Relaxed structures: In0.1875Al0.3125Ga0.5P/GaAs on GaAs(001)

Each layer is strained to the substrate's lattice, and an alloy is one quasirandom cell.

A superlattice of the two layers (Al8As24Ga36In4P24), relaxed in r2SCAN:
96
Lattice="7.9917 0 0 0 7.9917 0 0 0 33.1673" pbc="T T T"
Ga 4 3.999 0.657
Al 7.989 3.998 0.697
Al 4 7.989 0.72
In 7.99 7.987 0.697
P 2.021 4.009 1.995
P 5.971 4 2.009
P 2.093 7.984 2.119
P 5.903 7.989 2.13
Ga 2.033 2.037 3.346
Ga 5.958 2.034 3.383
Al 2.03 5.962 3.386
Ga 5.956 5.959 3.396
P 0.019 2.091 4.614
P 3.974 2.015 4.722
P 0.001 5.896 4.65
P 3.991 5.983 4.759
Ga 0.019 3.974 6.042
In 0.026 0.016 6.059
Ga 3.981 0.022 6.066
Ga 3.982 3.98 6.056
P 5.986 3.905 7.324
P 5.9 0.101 7.434
P 2.013 3.994 7.411
P 2.102 7.991 7.526
Al 2.029 2.033 8.782
Ga 5.952 2.041 8.777
Al 2.037 5.957 8.79
In 5.956 5.962 8.791
P 7.987 2.097 10.042
P 0.102 5.893 10.135
P 3.991 2.022 10.167
P 3.895 5.979 10.261
In 0.018 0.024 11.504
Al 3.978 0.023 11.521
Al 0.016 3.972 11.5
Ga 3.979 3.977 11.548
P 6.001 3.991 12.832
P 2.095 0.018 12.947
P 5.901 0.003 12.902
P 1.986 3.972 12.872
Ga 2.011 2.014 14.231
Ga 5.977 2.012 14.193
Al 2.012 5.976 14.194
Ga 5.977 5.976 14.183
P 4.004 2.017 15.543
P 7.981 1.997 15.509
P 3.998 5.971 15.523
P 7.987 5.992 15.489
Ga 7.985 3.998 16.821
Ga 4.001 7.987 16.824
Ga 7.985 7.987 16.82
Ga 4.002 3.998 16.864
As 1.988 3.997 18.249
As 1.996 7.989 18.235
As 5.994 7.988 18.247
As 6.004 3.997 18.261
Ga 1.994 1.994 19.655
Ga 5.996 1.994 19.662
Ga 1.994 5.995 19.659
Ga 5.996 5.995 19.668
As 0.001 1.994 21.078
As 3.994 1.997 21.073
As 0.002 5.996 21.081
As 3.993 5.993 21.076
Ga 0.001 0 22.495
Ga 3.994 0 22.492
Ga 0 3.995 22.493
Ga 3.994 3.995 22.493
As 1.996 0 23.907
As 5.995 0 23.906
As 1.997 3.995 23.91
As 5.994 3.995 23.909
Ga 1.995 1.995 25.324
Ga 5.996 1.995 25.323
Ga 1.995 5.995 25.324
Ga 5.996 5.996 25.323
As 0 1.997 26.744
As 3.995 1.989 26.73
As 0 5.994 26.744
As 3.995 6.002 26.731
Ga 3.995 3.995 28.122
Ga 0 0 28.162
Ga 3.995 0 28.16
Ga 0 3.995 28.16
As 5.972 3.994 29.549
As 1.999 0 29.582
As 5.992 0.001 29.578
As 2.019 3.994 29.551
Ga 2.017 2.011 30.984
Ga 5.976 2.011 30.981
Ga 2.017 5.979 30.981
Ga 5.975 5.98 30.975
As 7.989 5.896 32.348
As 3.999 1.983 32.434
As 7.99 2.093 32.355
As 3.999 6.01 32.428
